Relaxed structures from a DFT study of OH on Se's site in free-standing monolayer GaSe

They can include metastable forms and reference structures, such as a clean host or a free molecule. Learned potentials proposed many of the starting structures, and made any amorphous part.

A slab (Ga72HOSe71, net moment 1 μB), relaxed in r2SCAN+rVV10:
145
Lattice="22.5035 0 0 -11.2517 19.4886 0 0 0 21" pbc="T T F"
Se 18.686 2.145 7.782
Se -0.058 2.2 7.801
Se -1.891 5.483 7.782
Se 3.736 2.163 7.902
Se 7.486 2.168 7.9
Se 11.231 2.17 7.892
Se 14.97 2.171 7.879
Se 1.86 5.398 7.918
Se 5.608 5.419 7.914
Se 9.354 5.422 7.908
Se 13.102 5.424 7.886
Se 16.855 5.428 7.863
Se 3.739 8.65 7.932
Se -3.77 8.688 7.879
Se -0.002 8.672 7.894
Se 7.484 8.669 7.923
Se 11.229 8.675 7.907
Se 14.981 8.679 7.886
Se -5.639 11.927 7.893
Se -1.878 11.917 7.898
Se 1.876 11.911 7.912
Se 5.622 11.913 7.934
Se 9.362 11.922 7.923
Se 13.109 11.926 7.908
Se -7.51 15.171 7.9
Se -3.751 15.16 7.898
Se 0.001 15.158 7.904
Se 3.751 15.158 7.912
Se 7.506 15.175 7.932
Se 11.238 15.172 7.914
Se -9.381 18.421 7.902
Se -5.621 18.404 7.89
Se -1.877 18.407 7.898
Se 1.869 18.406 7.897
Se 5.617 18.404 7.894
Se 9.383 18.428 7.918
Ga 20.524 3.309 8.942
Ga 14.995 0.01 9.049
Ga 18.736 0.034 9.033
Ga 0 0.085 9.015
Ga 1.803 3.207 9.015
Ga 13.107 3.258 9.047
Ga 16.868 3.251 9.01
Ga -0.037 6.496 9.033
Ga 14.985 6.507 9.035
Ga 18.746 6.504 9.01
Ga -1.887 9.747 9.049
Ga 16.86 9.758 9.047
Ga 7.5 0.001 9.056
Ga 11.249 0.006 9.056
Ga 5.612 3.251 9.06
Ga 9.362 3.252 9.059
Ga 3.727 6.479 9.086
Ga 7.483 6.501 9.076
Ga 11.235 6.506 9.059
Ga 1.862 9.747 9.074
Ga 5.61 9.744 9.09
Ga 9.361 9.754 9.078
Ga 13.111 9.755 9.059
Ga -3.756 12.993 9.056
Ga -0.003 12.993 9.065
Ga 3.741 12.999 9.081
Ga 7.495 13.008 9.09
Ga 11.24 13.007 9.076
Ga 14.993 13.004 9.059
Ga -5.626 16.242 9.056
Ga -1.876 16.242 9.059
Ga 1.874 16.244 9.065
Ga -9.385 16.252 9.06
Ga 5.617 16.252 9.074
Ga 9.38 16.271 9.086
Ga -7.492 19.484 9.052
Ga 0.1 0.095 11.447
Ga 1.843 3.115 11.447
Ga -1.868 3.245 11.381
Ga 16.882 3.258 11.444
Ga 18.747 6.488 11.444
Ga 11.259 0.006 11.488
Ga 15.008 0.017 11.481
Ga 18.759 0.059 11.466
Ga 5.64 3.252 11.491
Ga 9.374 3.25 11.491
Ga 13.117 3.257 11.478
Ga 3.706 6.438 11.519
Ga -0.047 6.463 11.466
Ga 7.483 6.5 11.508
Ga 11.238 6.504 11.491
Ga 14.986 6.506 11.466
Ga -1.886 9.733 11.481
Ga 1.857 9.733 11.504
Ga 5.604 9.733 11.523
Ga 9.361 9.754 11.51
Ga 13.114 9.753 11.491
Ga 16.866 9.75 11.478
Ga -7.504 12.995 11.491
Ga -3.751 12.985 11.488
Ga -0.002 12.988 11.497
Ga 3.742 12.998 11.512
Ga 7.5 13.018 11.523
Ga 11.24 13.007 11.508
Ga -5.616 16.233 11.488
Ga -1.87 16.238 11.491
Ga 1.879 16.246 11.497
Ga 13.132 16.228 11.491
Ga 5.628 16.264 11.504
Ga 9.405 16.309 11.519
Ga -7.464 19.468 11.483
Ga -3.738 19.485 11.488
O 0.56 1.843 12.273
Se 3.765 2.15 12.633
Se 11.249 2.171 12.648
Se 14.999 2.184 12.625
Se 18.758 2.209 12.614
Se 1.791 5.29 12.62
Se -1.91 5.389 12.614
Se 13.118 5.422 12.638
Se 16.866 5.421 12.604
Se -0.017 8.629 12.639
Se -3.768 8.657 12.625
Se 14.991 8.666 12.638
Se -5.632 11.911 12.648
Se -1.879 11.898 12.647
Se -3.745 15.151 12.649
Se -9.354 18.402 12.633
Se -1.866 18.406 12.649
Se 1.884 18.416 12.647
Se 5.646 18.438 12.639
Se 9.442 18.542 12.62
Se 7.504 2.161 12.652
Se 5.61 5.401 12.671
Se 9.365 5.415 12.654
Se 3.717 8.623 12.666
Se 7.489 8.662 12.674
Se 11.241 8.668 12.657
Se 1.867 11.902 12.665
Se 5.618 11.915 12.671
Se 9.371 11.921 12.674
Se 13.121 11.92 12.654
Se -7.495 15.159 12.652
Se 0.003 15.157 12.653
Se 3.754 15.17 12.665
Se 7.519 15.208 12.666
Se 11.255 15.179 12.671
Se -5.604 18.394 12.655
H 0.748 1.734 13.218

A slab (Ga72HOSe71, charge +1), relaxed in HSE06:
145
Lattice="22.6561 0 0 -11.328 19.6207 0 0 0 21" pbc="T T F"
Se 0.001 2.179 7.863
Se 3.797 2.175 8.054
Se 7.557 2.182 8.121
Se 11.328 2.184 8.138
Se 15.099 2.182 8.122
Se 18.858 2.175 8.053
Se -1.895 5.472 8.052
Se 1.895 5.47 8.053
Se 5.677 5.457 8.107
Se 9.444 5.453 8.141
Se 13.212 5.453 8.141
Se 16.98 5.458 8.108
Se -3.781 8.724 8.124
Se 0 8.743 8.085
Se 3.781 8.724 8.123
Se 7.557 8.723 8.143
Se 15.1 8.724 8.144
Se -5.667 11.989 8.143
Se -1.89 11.995 8.128
Se 1.891 11.996 8.127
Se 5.668 11.989 8.142
Se 9.441 11.987 8.146
Se 13.216 11.987 8.147
Se 11.329 15.246 8.114
Se -7.552 15.255 8.127
Se -3.773 15.256 8.128
Se 0 15.26 8.132
Se 3.774 15.256 8.127
Se 7.553 15.255 8.127
Se -9.425 18.513 8.057
Se -5.646 18.519 8.086
Se -1.883 18.53 8.125
Se 1.883 18.53 8.125
Se 5.646 18.519 8.086
Se 9.427 18.514 8.056
Se 11.328 8.722 8.152
Ga 0.001 0.047 9.072
Ga -1.846 3.247 9.065
Ga 1.848 3.247 9.071
Ga 5.666 3.278 9.247
Ga 16.99 3.278 9.247
Ga 3.784 6.538 9.248
Ga 18.872 6.539 9.248
Ga 0 6.56 9.203
Ga -7.535 19.611 9.206
Ga 7.535 19.611 9.206
Ga 11.328 0 9.285
Ga 9.441 3.273 9.29
Ga 13.215 3.273 9.29
Ga 7.558 6.544 9.288
Ga 11.328 6.542 9.303
Ga 15.098 6.544 9.289
Ga -1.886 9.815 9.268
Ga 1.887 9.815 9.268
Ga 5.667 9.81 9.293
Ga 9.442 9.81 9.305
Ga 13.215 9.81 9.306
Ga 16.989 9.81 9.295
Ga -3.775 13.081 9.29
Ga 0.001 13.081 9.285
Ga 3.776 13.081 9.289
Ga 7.554 13.078 9.296
Ga 11.328 13.073 9.294
Ga 15.103 13.078 9.297
Ga -5.659 16.35 9.27
Ga 5.66 16.35 9.269
Ga 9.446 16.345 9.253
Ga 13.211 16.345 9.254
Ga -1.887 16.35 9.284
Ga 1.888 16.35 9.284
Ga -3.773 19.617 9.266
Ga 3.773 19.617 9.266
Ga 0.002 0.06 11.534
Ga -1.844 3.245 11.527
Ga 1.832 3.235 11.533
Ga 7.545 -0.001 11.723
Ga 11.328 0.001 11.741
Ga 15.112 -0.001 11.723
Ga 5.637 3.282 11.705
Ga 9.43 3.272 11.747
Ga 13.226 3.272 11.748
Ga 17.018 3.283 11.706
Ga 0.001 6.546 11.655
Ga 3.772 6.509 11.706
Ga 7.552 6.54 11.746
Ga 15.104 6.541 11.747
Ga 18.882 6.512 11.707
Ga -1.883 9.804 11.725
Ga 1.884 9.804 11.724
Ga -3.776 13.08 11.746
Ga 0.001 13.078 11.742
Ga 3.777 13.08 11.745
Ga -5.666 16.358 11.726
Ga -1.89 16.352 11.741
Ga 1.891 16.352 11.74
Ga 5.668 16.358 11.726
Ga 9.465 16.369 11.712
Ga 13.192 16.368 11.712
Ga -7.545 19.617 11.658
Ga 7.547 19.617 11.657
Ga 11.328 6.54 11.76
Ga -5.66 9.801 11.752
Ga 5.66 9.801 11.751
Ga 9.44 9.81 11.763
Ga 13.216 9.811 11.763
Ga -7.558 13.088 11.754
Ga 7.559 13.088 11.753
Ga 11.328 13.081 11.752
O 0.007 2.18 12.17
Se 3.655 2.181 12.793
Se 19.002 2.182 12.793
Se -1.828 5.344 12.793
Se 1.827 5.342 12.791
Se -9.5 18.636 12.796
Se 9.503 18.638 12.796
Se 7.507 2.18 12.876
Se 11.328 2.18 12.897
Se 15.149 2.18 12.876
Se 5.642 5.437 12.884
Se 9.431 5.446 12.907
Se 13.224 5.446 12.908
Se 17.014 5.438 12.885
Se -3.752 8.681 12.879
Se 0.001 8.683 12.867
Se 3.753 8.68 12.878
Se 7.545 8.714 12.909
Se 11.328 8.719 12.917
Se 15.111 8.714 12.91
Se -5.663 11.99 12.902
Se -1.887 11.977 12.892
Se 1.888 11.977 12.891
Se 5.664 11.99 12.901
Se 9.441 11.999 12.912
Se 13.215 11.999 12.913
Se -7.573 15.3 12.882
Se -3.786 15.268 12.892
Se 0.001 15.261 12.894
Se 3.787 15.268 12.892
Se 7.575 15.301 12.881
Se 11.328 15.286 12.89
Se -5.694 18.549 12.868
Se -1.899 18.538 12.889
Se 1.9 18.538 12.889
Se 5.695 18.55 12.868
H 0.004 2.182 13.137

A slab (Ga72HOSe71, net moment 1 μB), relaxed in HSE06:
145
Lattice="22.6561 0 0 -11.328 19.6207 0 0 0 21" pbc="T T F"
Se -0.043 2.205 8.125
Se 3.782 2.164 8.13
Se 7.552 2.174 8.136
Se 11.319 2.177 8.132
Se 15.083 2.181 8.129
Se 18.831 2.17 8.07
Se -1.903 5.499 8.07
Se 9.424 5.454 8.147
Se 13.196 5.458 8.131
Se 16.973 5.462 8.121
Se -3.787 8.739 8.129
Se 11.31 8.731 8.149
Se 15.088 8.735 8.131
Se -5.666 12 8.133
Se -1.877 11.984 8.145
Se 13.205 12.003 8.148
Se -7.546 15.264 8.136
Se -3.759 15.251 8.138
Se 0.017 15.251 8.149
Se -9.423 18.534 8.131
Se -5.643 18.519 8.133
Se -1.871 18.521 8.137
Se 1.899 18.524 8.145
Se 1.88 5.425 8.167
Se 5.651 5.448 8.162
Se 0.005 8.713 8.154
Se 3.773 8.7 8.182
Se 7.541 8.722 8.168
Se 1.9 11.981 8.161
Se 5.67 11.988 8.182
Se 9.433 12 8.168
Se 3.791 15.255 8.161
Se 7.568 15.274 8.182
Se 11.324 15.274 8.162
Se 5.673 18.53 8.154
Se 9.458 18.551 8.167
Ga 20.68 3.321 9.224
Ga 0.026 0.035 9.279
Ga 11.339 -0.001 9.291
Ga 15.109 0.007 9.295
Ga 18.882 0.029 9.292
Ga 1.871 3.23 9.279
Ga 5.664 3.258 9.293
Ga 9.437 3.268 9.291
Ga 13.201 3.276 9.284
Ga 16.978 3.276 9.266
Ga -0.023 6.525 9.292
Ga 3.758 6.516 9.33
Ga 7.54 6.538 9.312
Ga 11.314 6.547 9.295
Ga 15.086 6.551 9.278
Ga 18.868 6.55 9.266
Ga -1.891 9.803 9.295
Ga 1.885 9.803 9.319
Ga 5.656 9.803 9.332
Ga 9.43 9.817 9.316
Ga 13.204 9.82 9.295
Ga 16.98 9.821 9.284
Ga -7.552 13.085 9.291
Ga -3.769 13.072 9.291
Ga 0.009 13.072 9.305
Ga 3.778 13.08 9.323
Ga 7.554 13.092 9.332
Ga 11.324 13.093 9.313
Ga -5.648 16.34 9.287
Ga -1.873 16.342 9.294
Ga 1.9 16.347 9.305
Ga -9.429 16.357 9.294
Ga 5.669 16.357 9.319
Ga 9.453 16.379 9.33
Ga -7.529 19.608 9.286
Ga -3.759 19.613 9.287
Ga 11.347 -0.001 11.748
Ga 0.174 0.051 11.732
Ga 18.905 0.058 11.749
Ga 1.932 3.094 11.732
Ga 5.688 3.252 11.75
Ga 9.444 3.267 11.747
Ga 13.198 3.277 11.74
Ga 16.957 3.286 11.725
Ga 20.622 3.354 11.683
Ga -0.037 6.49 11.75
Ga 15.079 6.555 11.733
Ga 18.849 6.563 11.725
Ga 16.978 9.823 11.74
Ga -7.547 13.079 11.747
Ga -3.765 13.065 11.748
Ga -9.411 16.34 11.75
Ga -5.636 16.328 11.743
Ga -1.867 16.339 11.75
Ga -7.486 19.583 11.746
Ga -3.742 19.608 11.743
Ga 15.118 0.013 11.752
Ga 3.731 6.468 11.789
Ga 7.537 6.535 11.769
Ga 11.313 6.547 11.751
Ga -1.891 9.792 11.752
Ga 1.88 9.789 11.773
Ga 5.649 9.792 11.789
Ga 9.429 9.817 11.772
Ga 13.203 9.821 11.751
Ga 0.011 13.068 11.762
Ga 3.779 13.079 11.779
Ga 7.561 13.104 11.789
Ga 11.325 13.097 11.769
Ga 1.904 16.348 11.762
Ga 5.679 16.369 11.774
Ga 9.481 16.427 11.789
O 0.632 1.816 12.481
H -0.208 2.301 12.619
Se 3.836 2.131 12.918
Se 7.571 2.165 12.902
Se 11.325 2.179 12.902
Se 15.078 2.195 12.895
Se 18.822 2.222 12.911
Se 1.812 5.301 12.89
Se 5.655 5.422 12.921
Se 9.432 5.445 12.907
Se -1.952 5.479 12.911
Se 13.202 5.457 12.895
Se 16.966 5.466 12.875
Se -3.801 8.736 12.895
Se -0.008 8.68 12.903
Se 3.751 8.67 12.927
Se 7.547 8.713 12.93
Se 11.321 8.725 12.911
Se 15.091 8.73 12.895
Se -5.664 11.994 12.902
Se -1.88 11.974 12.905
Se 1.891 11.975 12.924
Se 5.667 11.989 12.93
Se 9.444 11.999 12.93
Se 13.217 12.001 12.907
Se -3.753 15.243 12.901
Se -7.529 15.252 12.902
Se 0.016 15.252 12.91
Se 3.791 15.266 12.924
Se 7.583 15.308 12.926
Se 11.349 15.284 12.921
Se -9.367 18.504 12.917
Se -5.612 18.501 12.904
Se -1.861 18.52 12.901
Se 1.907 18.533 12.905
Se 5.695 18.559 12.903
Se 9.532 18.672 12.891

A slab (Ga72HOSe71, net moment 1 μB), relaxed in HSE06:
145
Lattice="22.6561 0 0 -11.328 19.6207 0 0 0 21" pbc="T T F"
Se -0.052 2.21 7.805
Se 18.817 2.154 7.78
Se -1.897 5.518 7.78
Se 3.771 2.171 7.899
Se 7.547 2.176 7.898
Se 11.316 2.178 7.893
Se 15.08 2.18 7.882
Se 1.88 5.428 7.919
Se 5.654 5.451 7.912
Se 9.426 5.453 7.907
Se 13.198 5.456 7.888
Se 16.976 5.46 7.865
Se -3.788 8.742 7.881
Se 0.006 8.725 7.896
Se 3.773 8.703 7.931
Se 7.543 8.723 7.923
Se 11.314 8.729 7.908
Se 15.09 8.733 7.888
Se -5.669 12.002 7.893
Se -1.882 11.992 7.899
Se 1.897 11.986 7.913
Se 5.668 11.988 7.935
Se 9.434 11.998 7.923
Se 13.207 12.001 7.908
Se -7.551 15.268 7.899
Se -3.767 15.257 7.9
Se 0.01 15.255 7.906
Se 3.785 15.255 7.914
Se 7.565 15.272 7.932
Se 11.323 15.269 7.914
Se -9.435 18.54 7.9
Se -5.65 18.523 7.891
Se -1.88 18.525 7.9
Se 1.89 18.525 7.9
Se 5.663 18.524 7.897
Se 9.456 18.549 7.92
Ga 20.664 3.33 8.932
Ga 15.105 0.005 9.045
Ga 18.871 0.03 9.028
Ga 0.011 0.078 9.006
Ga 1.827 3.223 9.005
Ga 13.203 3.274 9.042
Ga 16.99 3.269 9.005
Ga -3.776 6.543 9.005
Ga -0.031 6.533 9.027
Ga 15.094 6.546 9.031
Ga -1.892 9.807 9.044
Ga 16.982 9.82 9.042
Ga -5.655 16.346 9.049
Ga -7.535 19.611 9.044
Ga -3.767 19.616 9.049
Ga 11.334 0 9.051
Ga 5.66 3.267 9.051
Ga 9.435 3.269 9.052
Ga 3.761 6.519 9.078
Ga 7.543 6.539 9.068
Ga 11.319 6.545 9.053
Ga 1.883 9.807 9.067
Ga 5.656 9.804 9.083
Ga 9.433 9.815 9.072
Ga 13.208 9.816 9.054
Ga -7.553 13.086 9.052
Ga -3.773 13.076 9.051
Ga 0.005 13.075 9.06
Ga 3.776 13.081 9.075
Ga 7.554 13.091 9.084
Ga 11.325 13.09 9.069
Ga -1.879 16.346 9.054
Ga 1.895 16.349 9.06
Ga -9.439 16.356 9.052
Ga 5.665 16.357 9.068
Ga 9.452 16.375 9.079
Ga 20.761 3.275 11.398
Ga 11.343 0 11.507
Ga 15.117 0.012 11.501
Ga 0.119 0.084 11.462
Ga 18.896 0.058 11.486
Ga 1.875 3.125 11.462
Ga 5.689 3.267 11.506
Ga 9.446 3.267 11.508
Ga 13.212 3.274 11.497
Ga 17 3.276 11.465
Ga -0.042 6.498 11.485
Ga 3.74 6.478 11.535
Ga 7.542 6.538 11.525
Ga 11.322 6.543 11.51
Ga 15.095 6.546 11.486
Ga 18.879 6.531 11.464
Ga -1.892 9.793 11.501
Ga 1.878 9.792 11.522
Ga 5.65 9.794 11.54
Ga 9.433 9.815 11.528
Ga 13.211 9.814 11.51
Ga 16.987 9.813 11.497
Ga -7.546 13.077 11.509
Ga -3.768 13.067 11.507
Ga 0.006 13.07 11.517
Ga 3.776 13.081 11.531
Ga 7.559 13.101 11.541
Ga 11.325 13.09 11.525
Ga -9.425 16.331 11.507
Ga -5.645 16.336 11.506
Ga -1.874 16.343 11.51
Ga 1.9 16.351 11.517
Ga 5.675 16.369 11.523
Ga 9.476 16.413 11.536
Ga -7.504 19.593 11.501
Ga -3.754 19.612 11.506
O 0.589 1.84 12.268
Se 3.806 2.157 12.645
Se 15.104 2.194 12.638
Se 18.882 2.22 12.632
Se 1.814 5.318 12.627
Se -1.922 5.43 12.632
Se 16.987 5.454 12.618
Se -3.788 8.714 12.638
Se -0.009 8.681 12.65
Se -9.404 18.517 12.646
Se 9.518 18.661 12.628
Se 7.564 2.17 12.663
Se 11.331 2.18 12.66
Se 5.656 5.431 12.68
Se 9.436 5.446 12.665
Se 13.214 5.454 12.651
Se 3.751 8.676 12.677
Se 7.548 8.715 12.685
Se 11.325 8.722 12.669
Se 15.1 8.721 12.651
Se -5.662 11.988 12.66
Se -1.883 11.973 12.66
Se 1.888 11.976 12.676
Se 5.665 11.99 12.683
Se 9.443 11.997 12.685
Se 13.218 11.996 12.666
Se -3.761 15.248 12.661
Se -7.537 15.256 12.664
Se 0.012 15.254 12.666
Se 3.788 15.267 12.677
Se 7.578 15.305 12.678
Se 11.341 15.277 12.681
Se -5.632 18.512 12.666
Se -1.87 18.525 12.661
Se 1.906 18.535 12.66
Se 5.694 18.559 12.651
H 0.727 1.762 13.22

A slab (Ga72HOSe71, charge -1), relaxed in r2SCAN+rVV10:
145
Lattice="22.5035 0 0 -11.2517 19.4886 0 0 0 21" pbc="T T F"
Se 0.004 2.168 7.984
Se -1.877 5.488 8.076
Se -9.311 18.366 8.074
Se 3.762 2.159 8.153
Se 7.506 2.167 8.216
Se 11.258 2.168 8.239
Se 15.011 2.165 8.247
Se 18.751 2.159 8.194
Se 1.875 5.426 8.154
Se 5.63 5.415 8.203
Se 9.381 5.414 8.235
Se 13.131 5.412 8.24
Se 16.88 5.412 8.225
Se -3.755 8.669 8.224
Se 0.008 8.69 8.186
Se 3.755 8.664 8.216
Se 7.504 8.664 8.235
Se 11.254 8.662 8.243
Se 15.004 8.662 8.235
Se -5.625 11.91 8.231
Se -1.872 11.919 8.217
Se 1.884 11.922 8.22
Se 5.632 11.913 8.239
Se 9.377 11.913 8.24
Se 13.129 11.91 8.235
Se -7.497 15.149 8.224
Se -3.741 15.155 8.217
Se 0.009 15.163 8.23
Se 3.761 15.165 8.24
Se 7.505 15.165 8.247
Se 11.252 15.16 8.225
Se -5.597 18.398 8.185
Se -1.859 18.406 8.22
Se 1.887 18.41 8.239
Se 5.641 18.414 8.233
Se 9.371 18.406 8.192
Ga 0.085 0.016 9.217
Ga 1.82 3.216 9.249
Ga -1.819 3.31 9.219
Ga -0.012 6.501 9.318
Ga -7.502 19.475 9.318
Ga 11.26 -0.002 9.392
Ga 18.796 0.024 9.418
Ga 5.602 3.239 9.351
Ga 9.373 3.244 9.389
Ga 13.139 3.244 9.401
Ga 16.912 3.242 9.388
Ga -3.717 6.482 9.362
Ga 3.732 6.48 9.351
Ga 7.493 6.491 9.383
Ga 11.256 6.493 9.398
Ga 15.016 6.493 9.392
Ga -5.619 9.745 9.393
Ga -1.867 9.746 9.368
Ga 1.875 9.749 9.368
Ga 5.621 9.742 9.389
Ga 9.377 9.749 9.398
Ga 13.134 9.747 9.397
Ga -7.497 12.997 9.393
Ga -3.746 12.995 9.383
Ga 0.004 12.994 9.382
Ga 3.754 13 9.392
Ga 7.504 13.004 9.401
Ga 11.257 13.005 9.391
Ga -5.62 16.246 9.367
Ga -1.872 16.242 9.382
Ga 1.884 16.245 9.395
Ga -9.371 16.276 9.362
Ga 5.634 16.265 9.401
Ga 9.389 16.272 9.387
Ga -3.746 19.485 9.367
Ga 3.776 19.483 9.401
H 20.764 1.161 10.974
Ga -0.213 0.368 11.584
Ga -1.662 2.892 11.59
Ga 1.659 3.123 11.687
Ga 18.778 0.013 11.848
Ga 5.543 3.234 11.782
Ga 9.351 3.241 11.82
Ga 13.144 3.242 11.832
Ga 16.952 3.238 11.821
Ga -3.655 6.398 11.8
Ga -0.046 6.448 11.756
Ga 3.699 6.431 11.782
Ga 7.481 6.484 11.814
Ga 11.255 6.491 11.829
Ga 15.027 6.489 11.822
Ga -5.605 9.727 11.823
Ga -1.867 9.726 11.799
Ga 1.861 9.725 11.797
Ga 5.608 9.726 11.82
Ga 9.374 9.749 11.829
Ga 13.137 9.75 11.828
Ga -7.506 13.019 11.823
Ga -3.75 12.992 11.814
Ga -0.001 12.985 11.814
Ga 3.747 12.989 11.822
Ga 7.505 13.01 11.832
Ga 11.258 13.017 11.821
Ga -1.882 16.242 11.814
Ga 1.878 16.242 11.827
Ga -5.637 16.257 11.799
Ga 5.63 16.262 11.834
Ga 9.406 16.309 11.82
Ga -9.413 16.373 11.8
Ga -7.567 19.472 11.756
Ga -3.774 19.485 11.797
Ga -0.005 19.486 11.822
Ga 3.771 19.481 11.834
O 0.075 2.212 12.218
Se 3.622 2.159 12.879
Se 7.445 2.166 12.947
Se -1.804 5.256 12.894
Se 1.806 5.305 12.878
Se -3.722 8.608 12.941
Se -0.001 8.622 12.937
Se 3.724 8.612 12.948
Se -7.533 15.209 12.941
Se -5.66 18.424 12.936
Se -9.479 18.547 12.892
Se 11.242 2.167 12.977
Se 15.038 2.169 12.974
Se 18.849 2.188 12.962
Se 5.593 5.394 12.952
Se 9.364 5.41 12.976
Se 13.138 5.414 12.983
Se 16.911 5.411 12.96
Se 7.492 8.652 12.976
Se 11.254 8.662 12.982
Se 15.012 8.658 12.982
Se -5.624 11.91 12.972
Se -1.876 11.896 12.965
Se 1.871 11.892 12.968
Se 5.623 11.9 12.977
Se 9.383 11.919 12.983
Se 13.129 11.92 12.981
Se -3.762 15.163 12.965
Se -0.006 15.154 12.972
Se 3.751 15.152 12.982
Se 7.522 15.186 12.974
Se 11.267 15.187 12.959
Se -1.893 18.411 12.968
Se 1.87 18.409 12.983
Se 5.619 18.402 13.016
Se 9.444 18.476 12.962

A slab (Ga72HOSe71, charge -1), relaxed in r2SCAN+rVV10:
145
Lattice="22.5035 0 0 -11.2517 19.4886 0 0 0 21" pbc="T T F"
Se 0.006 2.169 7.986
Se -1.876 5.492 8.077
Se -9.309 18.366 8.077
Se 3.762 2.16 8.161
Se 7.505 2.169 8.223
Se 11.257 2.17 8.242
Se 15.011 2.167 8.248
Se 18.75 2.162 8.191
Se 1.875 5.427 8.161
Se 5.629 5.416 8.212
Se 9.38 5.416 8.241
Se 13.131 5.414 8.243
Se 16.88 5.415 8.226
Se -3.754 8.671 8.227
Se 0.009 8.691 8.191
Se 3.756 8.664 8.223
Se 7.504 8.664 8.241
Se 11.253 8.663 8.247
Se 15.004 8.664 8.238
Se -5.624 11.911 8.233
Se -1.871 11.92 8.22
Se 1.885 11.923 8.223
Se 5.633 11.912 8.242
Se 9.378 11.913 8.243
Se 13.13 11.91 8.238
Se -7.495 15.15 8.226
Se -3.74 15.157 8.22
Se 0.01 15.164 8.232
Se 3.762 15.166 8.239
Se 7.507 15.165 8.248
Se 11.254 15.16 8.226
Se -5.596 18.4 8.19
Se -1.859 18.408 8.223
Se 1.888 18.412 8.239
Se 5.642 18.415 8.227
Se 9.371 18.406 8.191
Ga 0.084 0.017 9.218
Ga -1.819 3.314 9.218
Ga 1.819 3.216 9.256
Ga -0.013 6.503 9.324
Ga -7.502 19.475 9.324
Ga 11.261 0 9.393
Ga 18.795 0.025 9.415
Ga 5.602 3.24 9.359
Ga 9.373 3.245 9.394
Ga 13.139 3.246 9.403
Ga 16.913 3.244 9.387
Ga -3.717 6.484 9.365
Ga 3.731 6.48 9.36
Ga 7.493 6.491 9.39
Ga 11.256 6.494 9.402
Ga 15.016 6.494 9.393
Ga -5.619 9.747 9.395
Ga -1.866 9.747 9.371
Ga 5.621 9.743 9.395
Ga 9.377 9.749 9.402
Ga 13.133 9.748 9.4
Ga 1.875 9.751 9.373
Ga -7.496 12.998 9.395
Ga -3.745 12.996 9.385
Ga 0.005 12.995 9.384
Ga 3.755 13.001 9.394
Ga 7.505 13.004 9.403
Ga 11.257 13.006 9.393
Ga -5.619 16.247 9.371
Ga -1.87 16.244 9.384
Ga 1.885 16.247 9.394
Ga -9.371 16.276 9.364
Ga 5.635 16.267 9.399
Ga 9.391 16.273 9.388
Ga -3.745 19.485 9.372
Ga 3.778 19.483 9.399
H 20.765 1.162 10.972
Ga -0.211 0.365 11.587
Ga -1.665 2.882 11.587
Ga 1.656 3.121 11.693
Ga 11.249 -0.001 11.823
Ga 18.779 0.015 11.846
Ga 5.542 3.235 11.79
Ga 9.352 3.242 11.825
Ga 13.145 3.243 11.834
Ga 16.954 3.24 11.821
Ga -3.655 6.4 11.803
Ga -0.048 6.448 11.762
Ga 3.697 6.431 11.791
Ga 7.48 6.484 11.821
Ga 11.255 6.491 11.833
Ga 15.028 6.49 11.823
Ga -5.605 9.728 11.825
Ga -1.866 9.727 11.803
Ga 1.862 9.727 11.803
Ga 5.608 9.727 11.826
Ga 9.374 9.75 11.833
Ga 13.137 9.75 11.831
Ga -7.505 13.019 11.825
Ga -3.749 12.994 11.817
Ga 0 12.987 11.816
Ga 3.748 12.991 11.824
Ga 7.506 13.011 11.834
Ga 11.259 13.018 11.824
Ga -1.88 16.244 11.816
Ga 1.88 16.244 11.826
Ga -5.636 16.257 11.802
Ga 5.632 16.264 11.832
Ga 9.408 16.311 11.821
Ga -9.412 16.371 11.802
Ga -7.567 19.472 11.762
Ga -3.773 19.486 11.802
Ga 3.774 19.482 11.832
O 0.073 2.208 12.221
Se 3.62 2.158 12.885
Se -1.807 5.255 12.895
Se 1.803 5.304 12.884
Se -3.722 8.61 12.944
Se 0 8.624 12.942
Se -7.532 15.208 12.944
Se -5.659 18.425 12.941
Se -9.48 18.544 12.895
Se 7.446 2.166 12.953
Se 11.244 2.167 12.98
Se 15.04 2.169 12.973
Se 18.849 2.187 12.963
Se 5.593 5.395 12.96
Se 9.365 5.41 12.982
Se 13.139 5.414 12.986
Se 16.911 5.412 12.962
Se 3.723 8.614 12.954
Se 7.493 8.653 12.982
Se 11.254 8.663 12.986
Se 15.013 8.659 12.983
Se -5.623 11.912 12.974
Se -1.875 11.899 12.968
Se 1.873 11.894 12.972
Se 5.624 11.903 12.98
Se 9.383 11.92 12.986
Se 13.13 11.921 12.983
Se -3.76 15.164 12.968
Se -0.003 15.156 12.973
Se 3.754 15.154 12.982
Se 7.523 15.189 12.973
Se 11.267 15.188 12.962
Se -1.89 18.412 12.971
Se 1.874 18.411 12.982
Se 5.621 18.403 13.014
Se 9.443 18.479 12.963
